Relaxed surfaces of ZrNbO4 (C2/m)

Miller indices refer to the conventional cell with roughly a = 13.4 Å, b = 3.9 Å, c = 6.8 Å, beta = 109.7°. A slab's termination, or an adsorbate's site, needn't be the most stable one. Unless it was free, the lattice is the bulk crystal's, which may come from another functional.

A (001) slab (4 Nb, 16 O and 4 Zr atoms), relaxed in r2SCAN:
24
Lattice="3.8837 0 0 1.9419 6.7256 0 0 0 25.9432" pbc="T T F"
O 3.884 2.236 7.474
O 1.942 4.893 7.472
O 3.884 6.616 7.508
Nb 3.884 0.365 7.787
Zr 3.884 4.285 7.982
O 3.884 0.377 9.622
O 3.884 4.3 9.84
Zr 3.884 0.455 11.599
O 3.884 2.416 11.842
Nb 3.884 4.407 11.919
O 1.942 4.899 11.971
O 3.884 6.701 12.034
O 3.884 0.492 13.909
O 1.942 2.294 13.972
Nb 3.884 2.786 14.024
O 3.884 4.777 14.101
Zr 1.942 0.013 14.344
O 3.884 2.893 16.103
O 1.942 0.091 16.321
Zr 3.884 2.909 17.961
Nb 1.942 0.103 18.156
O 3.884 0.577 18.435
O 1.942 2.3 18.471
O 3.884 4.957 18.469

A (010) slab (12 Nb, 48 O and 12 Zr atoms), relaxed in r2SCAN:
72
Lattice="6.87 0 0 2.1754 12.6054 0 0 0 24.7093" pbc="T T F"
O 2.27 0.712 7.058
O 6.775 11.893 7.058
O 6.098 1.649 7.35
O 7.433 4.433 7.419
O 1.612 8.173 7.419
O 2.947 10.957 7.35
Zr 1.012 2.416 7.488
O 3.247 3.019 7.54
O 5.799 9.586 7.54
Zr 8.033 10.19 7.488
Nb 4.161 1.19 7.751
Nb 4.885 11.415 7.751
Nb 7.246 5.105 9.149
Nb 1.8 7.501 9.149
O 5.332 4.53 9.339
O 3.713 8.075 9.339
O 1.226 2.889 9.395
Zr 3.565 3.87 9.388
O 2.432 5.597 9.424
O 6.613 7.009 9.424
Zr 5.48 8.736 9.388
O 7.82 9.717 9.395
O 4.159 1.614 9.56
O 4.886 10.991 9.56
O 2.123 0.704 11.26
O 7.41 4.602 11.25
O 1.635 8.003 11.25
O 6.922 11.902 11.26
Zr 0.953 2.387 11.397
O 3.249 3.223 11.383
O 5.797 9.382 11.383
Zr 8.092 10.219 11.397
Nb 4.154 1.164 11.639
O 6.076 1.683 11.561
O 2.97 10.922 11.561
Nb 4.891 11.441 11.639
O 5.317 4.62 13.148
Nb 7.238 5.138 13.07
Nb 1.807 7.467 13.07
O 3.728 7.986 13.148
O 1.274 3.079 13.327
Zr 3.57 3.916 13.312
Zr 5.476 8.689 13.312
O 7.771 9.526 13.327
O 2.4 5.599 13.449
O 6.646 7.006 13.449
O 3.983 1.7 13.459
O 5.063 10.905 13.459
O 7.233 4.689 15.15
O 1.812 7.917 15.15
O 2.09 0.706 15.285
Zr 0.958 2.433 15.321
O 3.297 3.414 15.314
O 5.748 9.191 15.314
Zr 8.088 10.172 15.321
O 6.955 11.899 15.285
O 6.06 1.773 15.37
O 2.985 10.833 15.37
Nb 4.147 1.198 15.56
Nb 4.898 11.407 15.56
Nb 7.232 5.112 16.959
Nb 1.813 7.493 16.959
O 1.276 3.284 17.17
Zr 3.511 3.887 17.221
Zr 5.535 8.719 17.221
O 7.769 9.322 17.17
O 3.96 1.87 17.29
O 5.086 10.736 17.29
O 5.295 4.654 17.359
O 3.751 7.951 17.359
O 2.252 5.591 17.652
O 6.793 7.015 17.652

A (110) slab (6 Nb, 24 O and 6 Zr atoms), relaxed in r2SCAN:
36
Lattice="6.87 0 0 -2.3473 6.5951 0 0 0 25.1938" pbc="T T F"
O 3.825 1.122 7.498
O 1.235 2.481 8.017
Zr 3.505 3.042 8.117
O 5.317 3.79 8.102
O 2.255 4.828 8.152
Nb 0.344 4.248 8.706
Nb 4.092 0.023 9.017
O -0.367 6.157 9.007
O 5.97 0.513 9.392
Zr 0.9 1.173 9.523
O 3.305 2.105 9.852
O 0.447 3.445 10.359
O 1.568 6.439 11.132
O 1.248 1.225 11.618
Zr 3.6 1.988 11.899
O 5.385 2.592 12.126
O 2.48 3.646 12.295
Nb 0.403 3.151 12.422
Nb 1.772 5.465 12.771
O -0.304 4.97 12.899
O 3.661 6.024 13.067
Zr 0.923 0.033 13.295
O 3.275 0.796 13.576
O 0.607 2.177 14.061
O 1.728 5.171 14.835
O -1.13 6.511 15.342
Zr 3.622 0.848 15.671
O 5.423 1.508 15.802
Nb 0.43 1.998 16.177
O 2.543 2.459 16.187
Nb 1.832 4.368 16.488
O -0.079 3.788 17.042
O 3.728 4.826 17.092
Zr -1.33 5.574 17.077
O 0.94 6.135 17.177
O 0.698 0.899 17.696

A (40-1) slab (8 Nb, 32 O and 8 Zr atoms), relaxed in r2SCAN:
48
Lattice="3.8837 0 0 1.9419 13.0199 0 0 0 27.5741" pbc="T T F"
O 1.942 10.456 7.728
O 3.884 8.487 7.885
O 1.942 6.595 8.099
O 3.884 4.13 8.282
Nb 1.942 8.514 8.251
O 3.884 0.163 8.665
Zr 1.942 4.79 8.805
Zr 3.884 2.059 9.072
O 1.942 2.566 9.057
Nb 1.942 11.384 9.324
O 3.884 11.486 9.769
O 1.942 9.11 9.999
O 1.942 4.899 10.747
O 3.884 2.695 10.955
O 1.942 11.435 11.479
Nb 1.942 2.898 11.566
O 1.942 0.864 11.783
Zr 3.884 12.005 12.027
Zr 1.942 8.974 12.17
O 1.942 7.114 12.369
O 3.884 9.64 12.402
Nb 1.942 5.124 12.825
O 3.884 5.298 13.406
O 1.942 3.098 13.539
O 3.884 11.916 14.036
O 1.942 9.716 14.168
Nb 3.884 9.89 14.75
O 1.942 5.374 15.172
O 3.884 7.9 15.205
Zr 3.884 6.04 15.404
Zr 1.942 3.009 15.547
O 1.942 1.13 15.791
Nb 3.884 12.116 16.009
O 3.884 3.579 16.095
O 1.942 12.319 16.619
O 3.884 10.115 16.827
O 3.884 5.904 17.575
O 1.942 3.528 17.805
Nb 3.884 3.63 18.25
O 3.884 12.448 18.517
Zr 1.942 12.955 18.502
Zr 3.884 10.224 18.769
O 3.884 1.831 18.909
Nb 3.884 6.5 19.323
O 1.942 10.884 19.292
O 3.884 8.419 19.475
O 1.942 6.527 19.689
O 3.884 4.558 19.846
